Relaxed surfaces of Cs2HgTe12Hf12NiBe11 (P1)

Miller indices refer to the conventional cell with roughly a = 11.1 Å, b = 7.4 Å, c = 11.6 Å, alpha = 80.8°, beta = 90.0°, gamma = 90.0°. A slab's termination, or an adsorbate's site, needn't be the most stable one. Unless it was free, the lattice is the bulk crystal's, which may come from another functional.

A (001) slab (22 Be, 4 Cs, 24 Hf, 2 Hg, 2 Ni and 24 Te atoms), relaxed in r2SCAN+rVV10 with the first 48 atoms held:
78
Lattice="7.3649 0 0 0.0061 22.2311 0 0 0 27.815" pbc="T T F"
Hf 3.681 0.014 12.588
Hf 0.001 3.701 12.589
Hf 3.682 3.708 12.581
Hf 3.686 7.395 12.602
Hf 7.364 7.417 12.586
Hf 0.003 11.11 12.602
Hf 3.684 11.129 12.588
Hf 0.004 14.817 12.589
Hf 3.685 14.823 12.581
Hf 3.689 18.51 12.602
Hf 7.367 18.533 12.586
Hf 0.006 22.225 12.602
Be 1.838 1.847 13.405
Be 5.526 1.846 13.41
Be 1.842 5.565 13.411
Be 5.524 5.56 13.406
Be 1.857 9.257 13.397
Be 5.511 9.267 13.395
Be 1.841 12.962 13.405
Be 5.53 12.962 13.41
Be 1.845 16.68 13.411
Be 5.527 16.676 13.406
Be 1.86 20.373 13.397
Be 5.514 20.382 13.395
Be 0.001 1.861 14.405
Be 3.681 1.855 14.406
Be 3.685 5.553 14.408
Be 7.364 5.551 14.398
Be 3.685 9.266 14.407
Be 0.004 12.977 14.405
Be 3.684 12.971 14.406
Be 3.688 16.668 14.408
Be 7.367 16.667 14.398
Be 3.688 20.382 14.407
Ni 7.366 9.26 14.467
Ni 7.369 20.376 14.467
Hf 1.841 0.018 15.225
Hf 5.523 0.016 15.236
Hf 1.839 3.702 15.213
Hf 5.526 3.708 15.219
Hf 1.845 7.395 15.239
Hf 5.522 7.395 15.219
Hf 1.844 11.134 15.225
Hf 5.526 11.131 15.236
Hf 1.842 14.817 15.213
Hf 5.529 14.823 15.219
Hf 1.848 18.51 15.239
Hf 5.525 18.51 15.219
Cs 0.003 11.115 8.352
Cs 3.685 18.476 8.371
Hg 0.004 14.961 8.555
Te 1.838 1.854 11.024
Te 5.528 1.852 11.027
Te 1.838 5.558 11.029
Te 5.529 5.555 11.022
Te 1.866 9.252 10.997
Te 5.503 9.253 10.994
Te 1.849 12.979 11.015
Te 5.522 12.978 11.019
Te 1.834 16.665 11.021
Te 5.539 16.661 11.017
Te 1.85 20.386 10.996
Te 5.523 20.387 10.994
Te 3.693 1.863 16.806
Te 7.359 1.869 16.788
Te 0.004 5.544 16.781
Te 3.673 5.546 16.806
Te 3.679 9.272 16.787
Te 3.685 12.968 16.798
Te 7.367 12.977 16.78
Te 0.004 16.666 16.773
Te 3.687 16.672 16.802
Te 3.694 20.37 16.787
Te 0.018 9.275 16.936
Te 7.354 20.363 16.934
Hg 1.836 3.859 19.237
Cs 1.874 0.013 19.474
Cs 5.491 7.361 19.459

A (011) slab (44 Be, 8 Cs, 48 Hf, 4 Hg, 4 Ni and 48 Te atoms), relaxed in r2SCAN+rVV10 with the first 56 atoms held:
156
Lattice="12.6861 0 0 -0.0043 22.2311 0 0 0 29.6582" pbc="T T F"
Be 8.692 1.853 12.538
Be 8.69 12.968 12.538
Be 8.696 5.56 12.555
Be 8.697 9.273 12.56
Be 8.693 16.675 12.555
Be 8.694 20.389 12.56
Hf 10.329 3.725 13.342
Hf 10.326 7.412 13.347
Hf 10.327 14.841 13.342
Hf 10.324 18.528 13.347
Hf 10.342 11.104 13.353
Hf 10.34 22.22 13.353
Hf 7.171 0.009 13.864
Hf 7.157 3.702 13.854
Hf 7.158 7.418 13.858
Hf 7.169 11.125 13.864
Hf 7.155 14.817 13.854
Hf 7.156 18.533 13.858
Be 8.788 5.568 14.643
Be 8.792 9.258 14.649
Be 8.785 16.684 14.643
Be 8.79 20.373 14.649
Ni 8.85 1.859 14.675
Ni 8.848 12.974 14.675
Te 4.916 1.858 14.831
Te 4.958 5.569 14.82
Te 4.941 9.252 14.838
Te 4.914 12.974 14.831
Te 4.955 16.685 14.82
Te 4.939 20.368 14.838
Cs 1.61 3.877 15.259
Cs 1.608 14.993 15.259
Te 11.072 1.861 15.748
Te 10.923 5.577 15.688
Te 10.937 9.251 15.678
Te 11.07 12.977 15.748
Te 10.92 16.692 15.688
Te 10.934 20.366 15.678
Be 7.079 1.861 15.879
Be 7.097 5.554 15.873
Be 7.092 9.272 15.867
Be 7.077 12.977 15.879
Be 7.094 16.669 15.873
Be 7.09 20.387 15.867
Hf 8.741 3.724 16.671
Hf 8.719 7.417 16.655
Hf 8.729 11.101 16.663
Hf 8.739 14.839 16.671
Hf 8.717 18.532 16.655
Hf 8.727 22.216 16.663
Hf 5.566 3.723 17.181
Hf 5.548 7.41 17.168
Hf 5.554 11.104 17.171
Hf 5.564 14.838 17.181
Hf 5.546 18.525 17.168
Hf 5.551 22.22 17.171
Te 12.337 9.283 8.066
Te 12.377 12.969 8.08
Te 12.338 20.368 8.07
Te 8.231 1.718 8.249
Te 12.653 1.835 8.206
Te 12.587 5.555 8.165
Te 8.25 5.753 8.246
Te 12.646 16.683 8.2
Te 8.161 16.714 8.282
Cs 4.947 3.978 8.372
Cs 4.208 17.084 8.564
Be 10.379 1.878 9.144
Be 10.353 16.703 9.133
Be 10.383 5.559 9.161
Be 10.268 12.968 9.249
Be 10.255 9.31 9.27
Be 10.274 20.324 9.294
Hf 11.924 3.71 10.22
Hg 2.382 7.415 10.186
Hf 11.935 7.474 10.202
Hf 11.842 11.131 10.185
Hf 11.877 14.796 10.194
Hf 11.906 18.561 10.229
Hf 11.881 22.174 10.199
Hf 8.763 3.716 10.478
Hf 8.783 0.014 10.553
Hf 8.779 7.392 10.572
Hf 8.801 11.104 10.646
Hf 8.767 14.876 10.564
Hf 8.768 18.509 10.574
Be 10.396 1.853 11.316
Be 10.412 5.566 11.336
Te 6.593 12.988 11.3
Be 10.388 12.976 11.35
Te 6.599 20.371 11.347
Te 6.605 9.24 11.372
Be 10.407 9.262 11.366
Be 10.41 16.682 11.351
Be 10.398 20.376 11.358
Te 6.513 1.877 11.515
Te 6.52 5.558 11.559
Te 6.501 16.67 11.602
Cs 3.262 10.995 11.684
Cs 3.231 22.148 11.789
Hg 3.261 18.37 12.101
Te 12.602 1.845 12.384
Te 12.622 5.578 12.366
Te 12.628 9.286 12.417
Te 12.644 12.972 12.376
Te 12.625 16.68 12.365
Te 12.642 20.379 12.421
Be 7.218 1.845 17.928
Be 7.229 5.569 17.919
Be 7.2 9.271 17.941
Be 7.199 12.964 17.933
Be 7.226 16.682 17.926
Be 7.202 20.384 17.929
Te 3.291 9.257 18.236
Te 3.294 12.97 18.161
Te 3.3 20.375 18.207
Te 3.251 1.862 18.298
Te 3.251 5.552 18.283
Te 3.218 16.697 18.264
Hg 12.575 7.333 18.471
Hg 12.555 18.366 18.475
Cs 12.641 22.129 18.77
Cs -0.002 11.144 19.026
Be 5.545 1.86 19.096
Te 9.316 1.858 19.122
Be 5.549 5.573 19.107
Te 9.346 5.565 19.097
Te 9.309 9.279 19.127
Be 5.528 12.968 19.138
Te 9.311 12.984 19.101
Be 5.525 16.682 19.092
Te 9.329 16.665 19.116
Te 9.316 20.366 19.108
Be 5.522 9.267 19.181
Be 5.521 20.371 19.163
Hf 7.145 3.743 19.842
Hf 7.166 7.408 19.843
Hf 7.155 18.522 19.85
Hf 7.119 11.13 19.876
Hf 7.127 14.817 19.865
Hf 7.126 22.2 19.863
Hf 4.258 3.756 20.366
Hf 4.157 7.364 20.403
Hf 4.127 14.864 20.373
Hf 4.135 18.511 20.368
Hf 4.213 22.221 20.395
Hf 4.127 11.122 20.463
Ni 5.767 1.892 21.216
Be 5.716 5.546 21.241
Be 5.719 16.673 21.18
Be 5.75 9.25 21.302
Ni 5.626 13.034 21.286
Be 5.768 20.353 21.291
Te 3.172 13.117 22.339
Te 3.539 20.388 22.438
Te 3.593 9.142 22.49

A (01-1) slab (22 Be, 4 Cs, 24 Hf, 2 Hg, 2 Ni and 24 Te atoms), relaxed in r2SCAN+rVV10 with the first 33 atoms held:
78
Lattice="11.1155 0 0 0.0065 14.6692 0 0 0 27.0805" pbc="T T F"
Te 1.868 7.978 11.792
Te 5.552 7.969 11.77
Te 9.262 7.961 11.813
Hf 0.019 13.568 12.008
Hf 3.711 13.555 12.021
Hf 7.398 13.552 12.017
Cs 0.101 4.628 12.132
Hg 3.913 4.611 12.124
Hf 0.017 10.349 12.236
Hf 3.711 10.344 12.24
Hf 7.398 10.363 12.229
Te 9.256 1.375 12.374
Te 1.866 1.254 12.465
Te 5.54 1.258 12.483
Be 1.85 12.147 13.157
Be 5.564 12.142 13.156
Be 9.27 12.125 13.153
Ni 9.264 14.124 13.924
Be 1.865 14.077 13.964
Be 5.555 14.069 13.966
Te 1.866 10.285 14.648
Te 5.549 10.295 14.664
Te 9.265 10.255 14.662
Hf 0.016 1.201 14.882
Hf 3.7 1.19 14.888
Hf 7.393 1.213 14.875
Cs 7.243 6.934 14.984
Hf 3.705 12.663 15.103
Hf 7.421 12.658 15.102
Hf 11.114 12.673 15.095
Te 1.86 3.59 15.333
Te 5.547 3.577 15.315
Te 9.261 3.576 15.332
Te 1.838 7.3 7.485
Te 5.567 7.26 7.507
Te 9.271 6.551 8.087
Ni 9.263 9.421 8.248
Be 1.821 9.609 8.177
Be 5.602 9.592 8.183
Hf 3.706 11.317 9.262
Hf 7.437 11.279 9.27
Hf 11.097 11.283 9.271
Cs 6.655 3.854 9.406
Hf 3.698 8.249 9.408
Hf 0.017 8.211 9.457
Hf 7.412 8.216 9.465
Te 1.843 13.583 9.492
Te 5.577 13.588 9.482
Te 9.267 13.595 9.511
Be 1.866 9.893 10.293
Be 5.547 9.893 10.291
Be 9.27 9.886 10.345
Be 1.86 11.799 11.113
Be 5.554 11.799 11.109
Be 9.27 11.795 11.121
Be 1.847 14.416 16.006
Be 5.573 14.416 16.006
Be 9.266 14.427 16.029
Be 1.857 1.654 16.811
Be 5.551 1.653 16.813
Be 9.262 1.655 16.827
Hg 3.953 9.32 17.635
Te 1.861 12.619 17.626
Te 5.566 12.622 17.615
Hf 0.013 3.314 17.667
Hf 3.705 3.323 17.657
Hf 7.395 3.303 17.681
Te 9.271 12.627 17.675
Hf 3.706 0.238 17.856
Hf 0.007 0.258 17.863
Hf 7.4 0.254 17.865
Cs 0.2 9.033 17.927
Be 1.867 1.962 18.93
Be 5.53 1.956 18.932
Be 9.273 1.991 18.93
Te 1.858 4.309 19.58
Te 5.551 4.293 19.586
Te 9.261 4.348 19.552

A (011) slab (22 Be, 4 Cs, 24 Hf, 2 Hg, 2 Ni and 24 Te atoms), relaxed in r2SCAN+rVV10 with the first 31 atoms held:
78
Lattice="11.1155 0 0 0.0025 12.6861 0 0 0 29.495" pbc="T T F"
Te 9.259 12.546 12.373
Te 1.859 12.551 12.386
Te 5.545 12.562 12.366
Be 9.264 8.692 12.538
Be 1.844 8.698 12.56
Be 5.558 8.697 12.555
Hf 3.705 10.327 13.347
Hf 7.392 10.33 13.342
Hf 0.013 10.344 13.353
Hf 3.699 7.159 13.858
Hf 7.415 7.158 13.854
Hf 11.108 7.171 13.864
Be 1.859 8.794 14.649
Be 5.549 8.789 14.643
Ni 9.258 8.85 14.675
Te 1.864 4.943 14.838
Te 9.258 4.917 14.831
Te 5.547 4.959 14.82
Cs 7.239 1.611 15.259
Te 1.867 10.938 15.678
Te 5.541 10.924 15.688
Te 9.257 11.073 15.748
Be 1.845 7.094 15.867
Be 5.563 7.098 15.873
Be 9.256 7.079 15.879
Hf 0.017 8.731 16.663
Hf 3.7 8.72 16.655
Hf 7.393 8.742 16.671
Hf 3.707 5.55 17.168
Hf 0.013 5.556 17.171
Hf 7.394 5.567 17.181
Te 5.532 8.28 8.224
Te 9.259 8.261 8.232
Te 1.845 12.584 8.16
Te 5.551 12.599 8.163
Te 9.264 12.652 8.194
Cs 7.135 4.923 8.339
Te 1.85 8.242 8.257
Be 1.87 10.359 9.16
Be 5.545 10.379 9.164
Be 9.242 10.38 9.152
Hf 0.011 11.901 10.197
Hf 3.695 11.936 10.204
Hf 7.395 11.928 10.203
Hf 3.701 8.726 10.479
Hf 11.115 8.728 10.47
Hf 7.4 8.754 10.48
Be 1.854 10.38 11.319
Be 5.547 10.384 11.322
Be 9.26 10.377 11.295
Te 1.869 6.546 11.545
Te 5.55 6.534 11.543
Te 9.252 6.518 11.501
Cs 0.145 3.211 11.631
Hg 3.942 3.276 11.893
Be 1.851 7.217 17.921
Be 5.551 7.222 17.924
Be 9.267 7.214 17.927
Te 1.865 3.28 18.307
Te 5.54 3.263 18.323
Te 9.253 3.26 18.306
Hg 3.853 12.542 18.453
Cs 0.054 12.632 18.664
Be 1.864 5.55 19.132
Be 5.546 5.546 19.128
Be 9.262 5.541 19.105
Te 1.861 9.325 19.12
Te 5.558 9.341 19.106
Te 9.257 9.316 19.117
Hf 0.024 7.135 19.861
Hf 7.379 7.138 19.859
Hf 3.71 7.167 19.859
Hf 3.704 4.215 20.422
Hf 0.045 4.272 20.402
Hf 7.363 4.258 20.397
Ni 9.25 5.778 21.226
Be 1.865 5.712 21.281
Be 5.552 5.708 21.275
